Relaxed structures: Pnnm RuSb2(110) on P21/m ZrSe3(001)

2 cells of RuSb2(110) on 3 of ZrSe3(001), with [001] along [1-10]; the film is strained by +4.1% and +2.3% in the plane and −1.1% along its normal. The learned potential PET-MAD placed the film on the substrate, for up to three pairs of terminations. DFT then relaxed up to 6 Å on each side of the interface, with the rest of the substrate held and the rest of the film rigid, and the same atoms of each slab alone.

The interface (20 Ru, 40 Sb, 54 Se and 18 Zr atoms), relaxed in r2SCAN+rVV10:
132
Lattice="3.761 5.4177 0 -7.522 5.4177 0 0 0 61.44" pbc="T T F"
Se -2.828 2.155 6.529
Se 0.933 2.155 6.529
Se -6.58 5.232 6.504
Se -2.819 5.232 6.504
Se 0.942 5.232 6.504
Se -2.828 7.573 6.529
Zr -0.943 0.978 8.149
Zr -4.704 6.396 8.149
Zr -0.943 6.396 8.149
Se -4.701 3.69 9.136
Se -0.94 3.69 9.136
Se -4.701 9.107 9.136
Se -6.583 6.395 10.131
Se -2.822 6.395 10.131
Se 0.939 6.395 10.131
Zr -2.821 3.688 11.118
Zr 0.94 3.688 11.118
Zr -2.821 9.106 11.118
Se -0.94 2.49 12.722
Se -4.701 7.908 12.722
Se -0.94 7.907 12.722
Se -4.701 4.844 12.779
Se -0.94 4.844 12.779
Se 2.821 4.844 12.779
Se -2.821 3.41 16.016
Se 0.94 3.41 16.016
Se -6.582 6.474 15.959
Se -2.821 6.474 15.959
Se 0.94 6.474 15.959
Se -2.821 8.828 16.016
Zr -0.94 2.211 17.62
Zr -4.701 7.629 17.62
Zr -0.94 7.629 17.62
Se -4.701 4.924 18.593
Se -0.94 4.924 18.593
Se 2.821 4.924 18.593
Se -2.821 2.209 19.609
Se 0.94 2.209 19.609
Se -2.821 7.627 19.609
Zr -6.582 4.922 20.582
Zr -2.821 4.922 20.582
Zr 0.94 4.922 20.582
Se -4.701 3.724 22.186
Se -0.94 3.724 22.186
Se -4.701 6.078 22.243
Se -0.94 6.078 22.243
Se 2.821 6.078 22.243
Se -4.701 9.141 22.186
Se -2.821 2.29 25.423
Se 0.94 2.29 25.423
Se -2.821 7.708 25.423
Se -2.821 4.644 25.48
Se 0.94 4.644 25.48
Se -2.821 10.062 25.48
Zr -4.701 3.445 27.085
Zr -0.94 3.445 27.085
Zr -4.701 8.863 27.085
Se -0.936 0.734 28.073
Se -4.702 6.147 28.067
Se -0.932 6.162 28.101
Se -2.817 8.869 29.042
Se -2.811 3.434 29.07
Se 0.932 3.452 29.057
Zr 0.994 6.139 30.087
Zr -6.589 6.151 30.077
Zr -2.836 6.169 30.067
Se -4.674 4.724 31.539
Se -4.715 7.595 31.459
Se -0.933 1.971 31.674
Se -0.943 4.915 31.705
Se 2.828 4.901 31.699
Se -0.936 7.436 31.685
Sb -2.649 8.253 33.82
Sb -5.106 5.847 34.039
Sb -2.82 2.23 35.029
Sb -0.946 4.914 34.973
Ru -3.024 6.448 35.597
Ru -0.265 2.442 35.726
Ru -4.863 3.721 35.739
Ru 1.555 5.182 35.74
Sb -7.116 5.307 36.442
Sb -5.186 8.077 36.407
Sb -3.487 4.795 37.691
Sb -1.665 7.495 37.679
Sb -1.129 3.085 38.068
Sb 0.703 5.806 38.079
Sb -6.996 5.269 39.31
Sb -5.115 7.978 39.31
Ru -1.59 1.392 40.068
Ru 0.291 4.101 40.068
Ru -4.411 5.451 40.069
Ru -2.53 8.16 40.069
Sb -3.707 2.932 40.822
Sb -1.827 5.641 40.822
Sb -0.171 2.396 42.082
Sb 1.709 5.105 42.082
Sb -5.325 6.122 42.454
Sb -3.444 8.831 42.454
Sb -3.671 2.874 43.713
Sb -1.791 5.583 43.713
Ru -1.086 3.056 44.471
Ru -5.787 4.415 44.471
Ru 0.794 5.765 44.471
Ru -3.906 7.124 44.471
Sb -0.382 0.537 45.225
Sb 1.498 3.246 45.225
Sb -4.368 5.419 46.485
Sb -2.488 8.128 46.485
Sb -2 3.727 46.857
Sb -0.12 6.436 46.857
Sb -0.346 0.479 48.116
Sb 1.534 3.188 48.116
Ru -2.462 2.021 48.874
Ru -0.582 4.73 48.874
Ru -5.284 6.079 48.874
Ru -3.403 8.788 48.874
Sb -4.58 3.56 49.628
Sb -2.699 6.269 49.628
Sb -1.004 3.019 50.873
Sb 0.876 5.728 50.873
Sb -6.176 6.735 51.269
Sb -4.296 9.444 51.269
Sb -4.497 3.503 52.525
Sb -2.616 6.212 52.525
Ru -1.873 3.646 53.223
Ru 0.008 6.355 53.223
Ru -6.681 5.085 53.329
Ru -4.801 7.794 53.329
Sb -1.23 1.181 53.937
Sb 0.65 3.89 53.937
Sb -4.686 5.708 54.98
Sb -2.805 8.417 54.98

The strained slab of Pnnm RuSb2(110) alone (20 Ru and 40 Sb atoms), relaxed in r2SCAN+rVV10:
60
Lattice="3.761 5.4177 0 -7.522 5.4177 0 0 0 34.56" pbc="T T F"
Sb -4.971 5.813 6.858
Sb -3.088 8.52 6.857
Sb -2.77 2.201 7.752
Sb -0.89 4.91 7.752
Ru -4.845 3.722 8.431
Ru -2.964 6.431 8.431
Ru -0.244 2.448 8.552
Ru 1.636 5.157 8.552
Sb -7.06 5.342 9.231
Sb -5.179 8.051 9.231
Sb -3.487 4.79 10.477
Sb -1.607 7.499 10.477
Sb -1.119 3.088 10.878
Sb 0.761 5.797 10.878
Sb -6.956 5.261 12.118
Sb -5.075 7.97 12.118
Ru -1.55 1.385 12.876
Ru 0.331 4.094 12.876
Ru -4.371 5.444 12.877
Ru -2.49 8.152 12.877
Sb -3.667 2.924 13.63
Sb -1.787 5.633 13.63
Sb -0.131 2.389 14.89
Sb 1.749 5.098 14.89
Sb -5.285 6.114 15.262
Sb -3.404 8.823 15.262
Sb -3.631 2.867 16.521
Sb -1.751 5.575 16.521
Ru -1.046 3.049 17.279
Ru -5.747 4.408 17.279
Ru 0.834 5.758 17.279
Ru -3.866 7.117 17.279
Sb -0.342 0.53 18.033
Sb 1.538 3.239 18.033
Sb -4.328 5.412 19.293
Sb -2.448 8.12 19.293
Sb -1.96 3.72 19.665
Sb -0.08 6.429 19.665
Sb -0.306 0.472 20.924
Sb 1.574 3.181 20.924
Ru -2.422 2.013 21.681
Ru -0.542 4.722 21.681
Ru -5.244 6.072 21.682
Ru -3.363 8.781 21.682
Sb -4.54 3.553 22.436
Sb -2.659 6.262 22.436
Sb -0.964 3.012 23.681
Sb 0.916 5.72 23.681
Sb -6.136 6.728 24.076
Sb -4.256 9.436 24.076
Sb -4.457 3.496 25.332
Sb -2.576 6.205 25.332
Ru -1.833 3.639 26.031
Ru 0.048 6.348 26.031
Ru -6.641 5.078 26.137
Ru -4.761 7.787 26.137
Sb -1.19 1.174 26.744
Sb 0.69 3.883 26.744
Sb -4.646 5.701 27.788
Sb -2.765 8.41 27.788
